Relaxed crystal structures

Hf4Zr6Ga3Sb3 (P-62m), relaxed in r2SCAN:
{"group": "P-62m", "cell": {"a": 8.271, "c": 5.677}, "sites": [["Hf", "4h", "1/3", "2/3", 0.2429], ["Zr", "3f", 0.2522, 0, 0], ["Zr", "3g", 0.7544, 0, 0.5], ["Ga", "3f", 0.6114, 0, 0], ["Sb", "3g", 0.3963, 0, 0.5]]}

Hf4Zr6Ga3Sb3 (P-62m), relaxed in PBEsol:
{"group": "P-62m", "cell": {"a": 8.201, "c": 5.622}, "sites": [["Hf", "4h", "1/3", "2/3", 0.2427], ["Zr", "3f", 0.2515, 0, 0], ["Zr", "3g", 0.7555, 0, 0.5], ["Ga", "3f", 0.6108, 0, 0], ["Sb", "3g", 0.3968, 0, 0.5]]}

HfZr2Ir (I-42m), relaxed in r2SCAN:
{"group": "I-42m", "cell": {"a": 10.735, "c": 5.716}, "sites": [["Hf", "8i", 0.2054, 0.2054, 0.2603], ["Zr", "8f", 0.3529, 0, 0], ["Zr", "8i", 0.096, 0.096, 0.7631], ["Ir", "8g", 0.2914, 0, 0.5]]}

Hf3Zr2Ni2 (C2/c), relaxed in r2SCAN:
{"group": "C2/c", "cell": {"a": 15.195, "b": 5.777, "c": 6.264, "beta": 96.03}, "sites": [["Zr", "8f", 0.0964, 0.1002, 0.4325], ["Hf", "8f", 0.2188, 0.5801, 0.3037], ["Hf", "4e", 0, 0.5778, 0.25], ["Ni", "8f", 0.1088, 0.321, 0.0718]]}
